Relaxed surfaces of Ni6Zn3Al2Ir (P1)

Miller indices refer to the conventional cell with roughly a = 5.0 Å, b = 5.4 Å, c = 6.3 Å, alpha = 89.8°, beta = 82.6°, gamma = 122.6°. A slab's termination, or an adsorbate's site, needn't be the most stable one. Unless it was free, the lattice is the bulk crystal's, which may come from another functional.

A (001) slab (4 Al, 2 Ir, 12 Ni and 6 Zn atoms), relaxed in RPBE with the first 8 atoms held:
24
Lattice="5.1054 0 0 2.1454 4.6644 0 0 0 24.9209" pbc="T T F"
Ni 0.785 0.549 11.415
Ni 3.327 0.574 11.424
Ni 1.805 2.895 11.438
Zn 4.365 2.951 11.415
Al 2.139 1.457 13.483
Zn 5.767 3.785 13.545
Ir 4.701 1.437 13.582
Ni 3.196 3.805 13.577
Zn 4.941 3.215 6.991
Al 1.336 0.909 7.133
Ir 3.896 0.867 7.349
Ni 2.393 3.258 7.351
Ni 5.567 2.037 9.314
Ni 4.108 4.344 9.292
Zn 2.952 2.01 9.414
Al 6.679 4.359 9.442
Ni 2.727 0.223 15.645
Al 0.196 0.218 15.715
Ni 1.23 2.541 15.673
Zn 3.761 2.56 15.715
Ni 1.556 1.085 17.655
Ni 4.094 1.057 17.682
Ni 2.563 3.437 17.679
Zn 5.142 3.419 17.888

A (001) slab with C added as an adsorbate (4 Al, 1 C, 2 Ir, 12 Ni and 6 Zn atoms), relaxed in RPBE with the first 16 atoms held:
25
Lattice="5.1054 0 0 2.1454 4.6644 0 0 0 24.9209" pbc="T T F"
Zn 4.941 3.215 5.741
Al 1.336 0.909 5.883
Ir 3.896 0.867 6.099
Ni 2.393 3.258 6.101
Ni 4.108 4.344 8.042
Ni 5.567 2.037 8.064
Zn 2.952 2.01 8.164
Al 6.679 4.359 8.192
Ni 0.785 0.549 10.165
Ni 3.327 0.574 10.174
Ni 1.805 2.895 10.188
Zn 4.365 2.951 10.165
Al 2.139 1.457 12.233
Ir 4.701 1.437 12.332
Ni 3.196 3.805 12.327
Zn 5.767 3.785 12.295
Ni 2.651 0.224 14.424
Zn 3.73 2.557 14.427
Al 0.115 0.173 14.463
Ni 1.195 2.487 14.451
Ni 1.381 1.005 16.531
Ni 3.898 1.111 16.498
Ni 2.53 3.26 16.498
Zn 5.105 3.402 16.62
C 5.126 0.128 17.306

A (001) slab with C added as an adsorbate (4 Al, 1 C, 2 Ir, 12 Ni and 6 Zn atoms), relaxed in RPBE with the first 16 atoms held:
25
Lattice="5.1054 0 0 2.1454 4.6644 0 0 0 24.9209" pbc="T T F"
Zn 4.941 3.215 5.741
Al 1.336 0.909 5.883
Ir 3.896 0.867 6.099
Ni 2.393 3.258 6.101
Ni 4.108 4.344 8.042
Ni 5.567 2.037 8.064
Zn 2.952 2.01 8.164
Al 6.679 4.359 8.192
Ni 0.785 0.549 10.165
Ni 3.327 0.574 10.174
Ni 1.805 2.895 10.188
Zn 4.365 2.951 10.165
Al 2.139 1.457 12.233
Ir 4.701 1.437 12.332
Ni 3.196 3.805 12.327
Zn 5.767 3.785 12.295
Ni 2.762 0.267 14.38
Ni 1.312 2.533 14.396
Al 0.237 0.228 14.451
Zn 3.871 2.613 14.487
Ni 2.644 1.65 16.518
Ni 3.572 4.095 16.514
Ni 6.128 4.259 16.467
Zn 5.216 1.866 16.808
C 2.169 3.174 17.261

A (02-1) slab (8 Al, 4 Ir, 24 Ni and 12 Zn atoms), relaxed in RPBE with the first 24 atoms held:
48
Lattice="5.1054 0 0 1.3881 13.8914 0 0 0 20.9055" pbc="T T F"
Ir 3.129 3.633 9.283
Al 0.567 3.715 9.343
Zn 1.264 10.607 9.313
Ni 3.798 10.569 9.318
Ni 4.808 1.277 9.433
Ni 1.755 5.955 9.39
Ni 4.318 5.973 9.372
Al 2.974 8.145 9.422
Ni 2.408 12.893 9.375
Zn 4.967 12.89 9.435
Zn 2.206 1.22 9.451
Ni 5.515 8.227 9.499
Ni 1.624 2.658 11.442
Zn 4.195 2.696 11.436
Ir 2.343 9.614 11.406
Al 0.8 0.235 11.545
Ni 5.339 4.982 11.498
Al 4.886 9.696 11.466
Ni 6.074 11.936 11.513
Ni 3.532 11.954 11.495
Ni 3.341 0.316 11.622
Zn 2.793 4.98 11.558
Zn 1.42 7.2 11.574
Ni 4.022 7.258 11.556
Zn 2.056 4.599 7.032
Zn 4.35 9.144 7.117
Al 2.697 11.605 7.106
Zn 5.726 6.867 7.25
Al 3.78 2.141 7.258
Ni 4.631 4.567 7.299
Ir 5.244 11.556 7.268
Ni 3.89 13.835 7.335
Ni 6.463 13.851 7.34
Ni 1.176 2.234 7.431
Ni 3.18 6.878 7.375
Ni 1.828 9.166 7.402
Ir 0.213 1.705 13.493
Ni 1.381 4.049 13.537
Ni 5.967 8.632 13.497
Ni 4.598 10.983 13.498
Ni 3.942 4.053 13.562
Ni 2.571 6.304 13.608
Ni 3.195 13.295 13.574
Al 2.739 1.802 13.698
Al 5.125 6.233 13.712
Zn 3.46 8.651 13.734
Zn 2.06 10.996 13.706
Zn 5.711 13.231 13.848

A (02-1) slab (8 Al, 4 Ir, 24 Ni and 12 Zn atoms), relaxed in RPBE with the first 24 atoms held:
48
Lattice="5.1054 0 0 1.3881 13.8914 0 0 0 20.9055" pbc="T T F"
Zn 2.056 4.599 5.782
Zn 4.35 9.144 5.867
Al 2.697 11.605 5.856
Al 3.78 2.141 6.008
Ni 4.631 4.567 6.049
Zn 5.726 6.867 6
Ir 5.244 11.556 6.018
Ni 3.18 6.878 6.125
Ni 3.89 13.835 6.085
Ni 6.463 13.851 6.09
Ni 1.176 2.234 6.181
Ni 1.828 9.166 6.152
Ir 3.129 3.633 8.033
Al 0.567 3.715 8.093
Ni 1.755 5.955 8.14
Ni 4.318 5.973 8.122
Zn 1.264 10.607 8.063
Ni 3.798 10.569 8.068
Ni 2.408 12.893 8.125
Zn 2.206 1.22 8.201
Ni 4.808 1.277 8.183
Al 2.974 8.145 8.172
Ni 5.515 8.227 8.249
Zn 4.967 12.89 8.185
Ni 1.615 2.643 10.193
Zn 4.168 2.667 10.181
Zn 2.786 4.968 10.238
Ni 5.328 4.986 10.235
Ir 2.347 9.608 10.198
Al 4.872 9.664 10.182
Ni 3.481 11.962 10.203
Al 0.704 0.253 10.258
Zn 1.38 7.193 10.276
Ni 3.982 7.274 10.346
Ni 6.041 11.941 10.279
Ni 3.272 0.308 10.387
Ir 0.177 1.695 12.246
Ni 5.937 8.607 12.228
Ni 4.532 10.968 12.205
Ni 1.351 4.04 12.266
Ni 3.905 4.048 12.282
Ni 2.534 6.287 12.313
Ni 3.12 13.289 12.288
Al 2.704 1.795 12.455
Al 5.097 6.218 12.451
Zn 3.431 8.638 12.51
Zn 1.996 10.99 12.471
Zn 5.642 13.222 12.598

A (02-1) slab (8 Al, 4 Ir, 24 Ni and 12 Zn atoms), relaxed in RPBE with the first 24 atoms held:
48
Lattice="5.1054 0 0 1.3881 13.8914 0 0 0 20.9055" pbc="T T F"
Zn 5.711 13.231 5.807
Al 5.125 6.233 5.944
Zn 3.46 8.651 5.922
Zn 2.06 10.996 5.949
Al 2.739 1.802 5.957
Ni 2.571 6.304 6.048
Ni 1.381 4.049 6.119
Ni 3.942 4.053 6.093
Ni 3.195 13.295 6.081
Ir 0.213 1.705 6.162
Ni 5.967 8.632 6.159
Ni 4.598 10.983 6.158
Ni 3.341 0.316 8.033
Al 0.8 0.235 8.11
Zn 2.793 4.98 8.098
Zn 1.42 7.2 8.082
Ni 4.022 7.258 8.099
Ni 6.074 11.936 8.142
Ni 1.624 2.658 8.214
Zn 4.195 2.696 8.22
Ni 5.339 4.982 8.158
Ir 2.343 9.614 8.249
Al 4.886 9.696 8.19
Ni 3.532 11.954 8.161
Zn 2.242 1.235 10.178
Ni 4.832 1.283 10.196
Ni 4.341 5.975 10.24
Al 2.987 8.176 10.224
Ni 5.507 8.228 10.179
Zn 4.997 12.91 10.171
Al 0.607 3.702 10.289
Ni 1.753 5.95 10.276
Zn 1.3 10.619 10.315
Ni 2.447 12.888 10.277
Ir 3.147 3.642 10.394
Ni 3.83 10.562 10.374
Ni 1.211 2.235 12.208
Ni 1.848 9.185 12.246
Ni 4.669 4.582 12.332
Ni 3.213 6.886 12.252
Ni 3.921 13.842 12.295
Ni 1.385 13.858 12.298
Al 3.818 2.144 12.391
Zn 5.756 6.878 12.414
Ir 5.269 11.569 12.364
Al 2.72 11.617 12.547
Zn 2.084 4.61 12.631
Zn 4.372 9.151 12.55

A (02-1) slab with C added as an adsorbate (8 Al, 1 C, 4 Ir, 24 Ni and 12 Zn atoms), relaxed in RPBE with the first 24 atoms held:
49
Lattice="5.1054 0 0 1.3881 13.8914 0 0 0 20.9055" pbc="T T F"
Zn 5.711 13.231 5.807
Al 5.125 6.233 5.944
Zn 3.46 8.651 5.922
Zn 2.06 10.996 5.949
Al 2.739 1.802 5.957
Ni 2.571 6.304 6.048
Ni 1.381 4.049 6.119
Ni 3.942 4.053 6.093
Ni 3.195 13.295 6.081
Ir 0.213 1.705 6.162
Ni 5.967 8.632 6.159
Ni 4.598 10.983 6.158
Ni 3.341 0.316 8.033
Al 0.8 0.235 8.11
Zn 2.793 4.98 8.098
Zn 1.42 7.2 8.082
Ni 4.022 7.258 8.099
Ni 6.074 11.936 8.142
Ni 1.624 2.658 8.214
Zn 4.195 2.696 8.22
Ni 5.339 4.982 8.158
Ir 2.343 9.614 8.249
Al 4.886 9.696 8.19
Ni 3.532 11.954 8.161
Zn 2.23 1.228 10.18
Ni 4.802 1.253 10.217
Ni 4.324 5.974 10.235
Al 2.964 8.166 10.223
Ni 5.478 8.227 10.184
Zn 4.964 12.875 10.175
Al 0.583 3.697 10.283
Ni 1.727 5.948 10.279
Zn 1.296 10.611 10.299
Ni 2.42 12.897 10.314
Ir 3.121 3.645 10.379
Ni 3.837 10.547 10.379
Ni 1.212 2.247 12.21
Ni 3.185 6.866 12.248
Ni 4.659 4.591 12.323
Ni 1.79 9.155 12.254
Ni 5.096 0.033 12.436
Al 3.816 2.237 12.377
Zn 5.733 6.862 12.431
Al 2.733 11.509 12.439
Ni 3.877 13.873 12.395
Ir 5.291 11.493 12.47
Zn 2.07 4.6 12.648
Zn 4.312 9.082 12.592
C 5.184 13.113 13.395

A (02-1) slab with C added as an adsorbate (8 Al, 1 C, 4 Ir, 24 Ni and 12 Zn atoms), relaxed in RPBE with the first 24 atoms held:
49
Lattice="5.1054 0 0 1.3881 13.8914 0 0 0 20.9055" pbc="T T F"
Zn 2.056 4.599 5.782
Zn 4.35 9.144 5.867
Al 2.697 11.605 5.856
Al 3.78 2.141 6.008
Ni 4.631 4.567 6.049
Zn 5.726 6.867 6
Ir 5.244 11.556 6.018
Ni 3.18 6.878 6.125
Ni 3.89 13.835 6.085
Ni 6.463 13.851 6.09
Ni 1.176 2.234 6.181
Ni 1.828 9.166 6.152
Ir 3.129 3.633 8.033
Al 0.567 3.715 8.093
Ni 1.755 5.955 8.14
Ni 4.318 5.973 8.122
Zn 1.264 10.607 8.063
Ni 3.798 10.569 8.068
Ni 2.408 12.893 8.125
Zn 2.206 1.22 8.201
Ni 4.808 1.277 8.183
Al 2.974 8.145 8.172
Ni 5.515 8.227 8.249
Zn 4.967 12.89 8.185
Al 0.747 0.228 10.223
Ni 1.679 2.669 10.215
Zn 4.224 2.655 10.195
Zn 1.314 7.2 10.247
Ir 2.33 9.607 10.195
Al 4.854 9.69 10.164
Ni 3.492 11.949 10.194
Zn 2.877 5.01 10.276
Ni 5.413 4.951 10.287
Ni 3.929 7.319 10.338
Ni 6.056 11.937 10.277
Ni 3.314 0.299 10.375
Ir 0.358 1.617 12.223
Ni 5.878 8.671 12.2
Ni 4.552 10.999 12.201
Ni 3.207 13.248 12.274
Ni 4.237 3.829 12.446
Ni 1.636 4.059 12.413
Al 4.859 6.263 12.42
Ni 2.225 6.584 12.427
Al 2.855 1.708 12.464
Zn 3.416 8.745 12.538
Zn 2.011 10.997 12.483
Zn 5.722 13.209 12.607
C 3.082 5.101 12.904

A (02-1) slab with C added as an adsorbate (8 Al, 1 C, 4 Ir, 24 Ni and 12 Zn atoms), relaxed in RPBE with the first 24 atoms held:
49
Lattice="5.1054 0 0 1.3881 13.8914 0 0 0 20.9055" pbc="T T F"
Zn 2.056 4.599 5.782
Zn 4.35 9.144 5.867
Al 2.697 11.605 5.856
Al 3.78 2.141 6.008
Ni 4.631 4.567 6.049
Zn 5.726 6.867 6
Ir 5.244 11.556 6.018
Ni 3.18 6.878 6.125
Ni 3.89 13.835 6.085
Ni 6.463 13.851 6.09
Ni 1.176 2.234 6.181
Ni 1.828 9.166 6.152
Ir 3.129 3.633 8.033
Al 0.567 3.715 8.093
Ni 1.755 5.955 8.14
Ni 4.318 5.973 8.122
Zn 1.264 10.607 8.063
Ni 3.798 10.569 8.068
Ni 2.408 12.893 8.125
Zn 2.206 1.22 8.201
Ni 4.808 1.277 8.183
Al 2.974 8.145 8.172
Ni 5.515 8.227 8.249
Zn 4.967 12.89 8.185
Ni 1.675 2.648 10.209
Zn 4.226 2.685 10.198
Zn 2.815 4.979 10.231
Ni 5.359 4.999 10.239
Ir 2.342 9.621 10.216
Al 4.869 9.627 10.189
Ni 3.437 11.939 10.152
Al 0.726 0.298 10.294
Zn 1.393 7.204 10.284
Ni 3.991 7.273 10.349
Ni 6.054 11.96 10.322
Ni 3.311 0.327 10.436
C 4.611 12.586 11.417
Ir 0.264 1.736 12.291
Ni 1.406 4.092 12.269
Ni 3.972 4.101 12.276
Ni 2.577 6.315 12.312
Ni 0.877 8.645 12.254
Ni 4.643 10.956 12.29
Ni 3.251 13.373 12.418
Al 2.787 1.907 12.524
Al 5.145 6.256 12.466
Zn 3.488 8.65 12.546
Zn 2.078 10.972 12.603
Zn 5.899 13.348 13.087

A (-221) slab (8 Al, 4 Ir, 24 Ni and 12 Zn atoms), relaxed in RPBE with the first 24 atoms held:
48
Lattice="5.1341 0 0 -1.3595 13.8364 0 0 0 20.8379" pbc="T T F"
Zn 0.763 9.263 5.742
Al 1.344 2.204 5.913
Zn 3.117 4.671 5.869
Zn -0.65 6.913 5.904
Ni 3.94 2.262 6.007
Ir 3.324 9.269 6.04
Al 2.436 11.65 5.962
Ni -0.001 0.019 6.096
Ni 2.553 0.019 6.052
Ni 1.91 6.971 6.109
Ni -0.183 11.587 6.12
Ni 0.563 4.651 6.171
Ni 1.792 10.174 8.03
Ni 1.091 0.944 8.126
Zn 3.684 0.915 8.084
Zn -0.107 3.237 8.066
Ir 2.45 3.277 8.062
Ni 0.384 7.861 8.091
Ni 2.96 7.862 8.149
Al -0.783 10.097 8.087
Zn 0.929 12.545 8.113
Ni 4.161 5.61 8.187
Al 1.624 5.684 8.169
Ni 3.539 12.495 8.189
Zn 1.482 8.799 10.143
Ni 2.108 1.901 10.232
Ni 4.68 1.886 10.24
Ni 0.982 4.21 10.179
Al 3.513 4.173 10.182
Zn 0.056 6.582 10.201
Ni 4.017 8.804 10.236
Zn 2.826 11.132 10.171
Ir 0.257 11.154 10.178
Ni 2.652 6.533 10.34
Al -0.637 13.538 10.261
Ni 1.938 13.487 10.31
Ni 3.214 2.826 12.22
Ir 4.563 5.163 12.215
Ni 2.521 9.739 12.231
Ni 3.912 12.055 12.244
Ni 1.764 0.519 12.276
Ni 1.152 7.521 12.272
Ni -0.046 9.741 12.276
Zn 0.669 2.809 12.398
Al 1.326 11.997 12.394
Zn 4.313 0.534 12.506
Zn 2.004 5.144 12.546
Al 3.736 7.566 12.454

A (-221) slab with C added as an adsorbate (8 Al, 1 C, 4 Ir, 24 Ni and 12 Zn atoms), relaxed in RPBE with the first 24 atoms held:
49
Lattice="5.1341 0 0 -1.3595 13.8364 0 0 0 20.8379" pbc="T T F"
Zn 4.368 0.512 5.834
Zn 2.034 5.119 5.806
Al 3.777 7.543 5.88
Al 1.363 11.974 5.944
Ni 1.824 0.499 6.025
Zn 0.71 2.787 5.954
Ni 1.201 7.494 6.032
Ni 0.001 9.72 6.048
Ni 3.26 2.795 6.087
Ir 4.592 5.136 6.115
Ni 2.57 9.719 6.073
Ni 3.949 12.035 6.089
Ni 2.719 6.518 8.03
Al -0.556 13.544 8.049
Ni 1.98 13.469 8.032
Ni 2.14 1.884 8.07
Ni 4.697 1.884 8.127
Al 3.53 4.12 8.131
Zn 0.109 6.568 8.105
Zn 1.504 8.774 8.134
Ni 4.045 8.803 8.092
Ni 0.971 4.197 8.189
Ir 0.269 11.136 8.156
Zn 2.847 11.096 8.152
Al 1.642 5.698 10.13
Ni 2.971 7.856 10.14
Zn 3.604 0.934 10.206
Zn -0.039 3.229 10.2
Ni 4.167 5.612 10.177
Al -0.77 10.087 10.208
Zn 0.914 12.504 10.215
Ni 3.498 12.52 10.179
Ni 1.034 0.934 10.255
Ir 2.51 3.326 10.32
Ni 0.374 7.858 10.28
Ni 1.772 10.149 10.304
Ni 0.606 4.668 12.125
Ni 1.937 6.984 12.199
Ni -0.312 11.497 12.182
Ir 3.315 9.227 12.257
Ni 4.862 0.051 12.362
Al 1.58 2.189 12.409
Ni 4.247 2.559 12.415
Al 2.351 11.554 12.366
Ni 0.905 13.614 12.392
Zn 3.116 4.767 12.51
Zn -0.607 6.91 12.478
Zn 0.75 9.242 12.616
C 3.401 1.065 12.883

A (-221) slab with C added as an adsorbate (8 Al, 1 C, 4 Ir, 24 Ni and 12 Zn atoms), relaxed in RPBE with the first 24 atoms held:
49
Lattice="5.1341 0 0 -1.3595 13.8364 0 0 0 20.8379" pbc="T T F"
Zn 0.763 9.263 5.742
Al 1.344 2.204 5.913
Zn 3.117 4.671 5.869
Zn -0.65 6.913 5.904
Ni 3.94 2.262 6.007
Ir 3.324 9.269 6.04
Al 2.436 11.65 5.962
Ni -0.001 0.019 6.096
Ni 2.553 0.019 6.052
Ni 1.91 6.971 6.109
Ni -0.183 11.587 6.12
Ni 0.563 4.651 6.171
Ni 1.792 10.174 8.03
Ni 1.091 0.944 8.126
Zn 3.684 0.915 8.084
Zn -0.107 3.237 8.066
Ir 2.45 3.277 8.062
Ni 0.384 7.861 8.091
Ni 2.96 7.862 8.149
Al -0.783 10.097 8.087
Zn 0.929 12.545 8.113
Ni 4.161 5.61 8.187
Al 1.624 5.684 8.169
Ni 3.539 12.495 8.189
Zn 1.488 8.792 10.128
Ni 2.11 1.915 10.226
Ni 0.992 4.223 10.185
Al 3.518 4.18 10.176
Zn 0.031 6.587 10.194
Ir 0.255 11.141 10.195
Zn 2.815 11.132 10.178
Ni 4.687 1.9 10.251
Ni 2.614 6.529 10.344
Ni 4.016 8.821 10.266
Al -0.638 13.544 10.253
Ni 1.938 13.499 10.311
Ni 3.206 2.851 12.213
Ir 4.577 5.164 12.224
Ni 3.856 12.113 12.239
Ni 1.732 0.562 12.265
Ni 2.495 9.762 12.341
Zn 0.661 2.825 12.421
Ni 1.117 7.486 12.372
Al 3.695 7.512 12.394
Ni -0.124 9.824 12.396
Al 1.284 12.106 12.367
Zn 4.286 0.576 12.53
Zn 2.022 5.116 12.592
C 1.171 9.023 13.277

A (-221) slab with C added as an adsorbate (8 Al, 1 C, 4 Ir, 24 Ni and 12 Zn atoms), relaxed in RPBE with the first 24 atoms held:
49
Lattice="5.1341 0 0 -1.3595 13.8364 0 0 0 20.8379" pbc="T T F"
Zn 4.368 0.512 5.834
Zn 2.034 5.119 5.806
Al 3.777 7.543 5.88
Al 1.363 11.974 5.944
Ni 1.824 0.499 6.025
Zn 0.71 2.787 5.954
Ni 1.201 7.494 6.032
Ni 0.001 9.72 6.048
Ni 3.26 2.795 6.087
Ir 4.592 5.136 6.115
Ni 2.57 9.719 6.073
Ni 3.949 12.035 6.089
Ni 2.719 6.518 8.03
Al -0.556 13.544 8.049
Ni 1.98 13.469 8.032
Ni 2.14 1.884 8.07
Ni 4.697 1.884 8.127
Al 3.53 4.12 8.131
Zn 0.109 6.568 8.105
Zn 1.504 8.774 8.134
Ni 4.045 8.803 8.092
Ni 0.971 4.197 8.189
Ir 0.269 11.136 8.156
Zn 2.847 11.096 8.152
Al 1.616 5.657 10.145
Ni 2.994 7.849 10.128
Ni 3.543 12.487 10.122
Ni 1.126 0.923 10.162
Zn 3.696 0.922 10.158
Zn -0.109 3.209 10.223
Ni 4.144 5.601 10.177
Al -0.719 10.087 10.2
Ir 2.436 3.268 10.346
Ni 0.4 7.845 10.29
Ni 1.824 10.147 10.329
Zn 0.968 12.533 10.281
Ni 0.547 4.563 12.165
Ni 2.018 6.943 12.179
Ni 0.05 11.339 12.214
Ir 3.508 9.173 12.257
Al 2.606 11.509 12.348
Ni -0.928 13.527 12.288
Ni 2.991 0.045 12.41
Al 1.287 2.086 12.403
Ni 3.869 2.473 12.398
Zn 3.069 4.77 12.523
Zn -0.516 6.836 12.505
Zn 0.95 9.12 12.685
C 4.541 0.943 12.979

A (-221) slab with C added as an adsorbate (8 Al, 1 C, 4 Ir, 24 Ni and 12 Zn atoms), relaxed in RPBE with the first 24 atoms held:
49
Lattice="5.1341 0 0 -1.3595 13.8364 0 0 0 20.8379" pbc="T T F"
Zn 0.763 9.263 5.742
Al 1.344 2.204 5.913
Zn 3.117 4.671 5.869
Zn -0.65 6.913 5.904
Ni 3.94 2.262 6.007
Ir 3.324 9.269 6.04
Al 2.436 11.65 5.962
Ni -0.001 0.019 6.096
Ni 2.553 0.019 6.052
Ni 1.91 6.971 6.109
Ni -0.183 11.587 6.12
Ni 0.563 4.651 6.171
Ni 1.792 10.174 8.03
Ni 1.091 0.944 8.126
Zn 3.684 0.915 8.084
Zn -0.107 3.237 8.066
Ir 2.45 3.277 8.062
Ni 0.384 7.861 8.091
Ni 2.96 7.862 8.149
Al -0.783 10.097 8.087
Zn 0.929 12.545 8.113
Ni 4.161 5.61 8.187
Al 1.624 5.684 8.169
Ni 3.539 12.495 8.189
Zn 1.514 8.783 10.144
Ni 2.027 1.918 10.198
Ni 0.976 4.193 10.195
Al 3.505 4.193 10.19
Zn 0.078 6.566 10.208
Ni 4.054 8.788 10.234
Ir 0.31 11.145 10.188
Zn 2.881 11.105 10.191
Ni 4.66 1.854 10.281
Ni 2.674 6.527 10.343
Al -0.636 13.491 10.293
Ni 1.962 13.454 10.359
C 3.244 1.214 11.398
Ir 4.624 5.111 12.228
Ni 2.619 9.668 12.239
Ni 3.306 2.809 12.323
Ni 1.226 7.468 12.275
Ni 0.049 9.664 12.267
Ni -1.111 11.98 12.297
Ni 1.87 0.405 12.366
Al 3.811 7.511 12.47
Al 1.424 11.858 12.456
Zn 0.725 2.784 12.553
Zn 2.071 5.108 12.589
Zn 4.553 0.348 12.991

A (-221) slab (8 Al, 4 Ir, 24 Ni and 12 Zn atoms), relaxed in RPBE with the first 24 atoms held:
48
Lattice="5.1341 0 0 -1.3595 13.8364 0 0 0 20.8379" pbc="T T F"
Zn 4.368 0.512 5.834
Zn 2.034 5.119 5.806
Al 3.777 7.543 5.88
Al 1.363 11.974 5.944
Ni 1.824 0.499 6.025
Zn 0.71 2.787 5.954
Ni 1.201 7.494 6.032
Ni 0.001 9.72 6.048
Ni 3.26 2.795 6.087
Ir 4.592 5.136 6.115
Ni 2.57 9.719 6.073
Ni 3.949 12.035 6.089
Ni 2.719 6.518 8.03
Al -0.556 13.544 8.049
Ni 1.98 13.469 8.032
Ni 2.14 1.884 8.07
Ni 4.697 1.884 8.127
Al 3.53 4.12 8.131
Zn 0.109 6.568 8.105
Zn 1.504 8.774 8.134
Ni 4.045 8.803 8.092
Ni 0.971 4.197 8.189
Ir 0.269 11.136 8.156
Zn 2.847 11.096 8.152
Al 1.648 5.671 10.14
Ni 2.988 7.859 10.15
Ni 3.54 12.486 10.14
Ni 1.089 0.944 10.2
Zn 3.676 0.899 10.17
Zn -0.087 3.221 10.236
Ni 4.17 5.603 10.167
Al -0.722 10.102 10.23
Zn 0.949 12.514 10.211
Ir 2.466 3.278 10.325
Ni 0.399 7.858 10.276
Ni 1.811 10.159 10.319
Ni 0.595 4.639 12.14
Ni 0.012 0.004 12.221
Ni 2.579 0.011 12.248
Ni 1.952 6.96 12.205
Ni -0.155 11.578 12.213
Ni 3.956 2.229 12.294
Ir 3.37 9.255 12.267
Al 1.347 2.182 12.425
Zn -0.612 6.898 12.448
Al 2.461 11.634 12.372
Zn 3.155 4.662 12.482
Zn 0.807 9.254 12.604
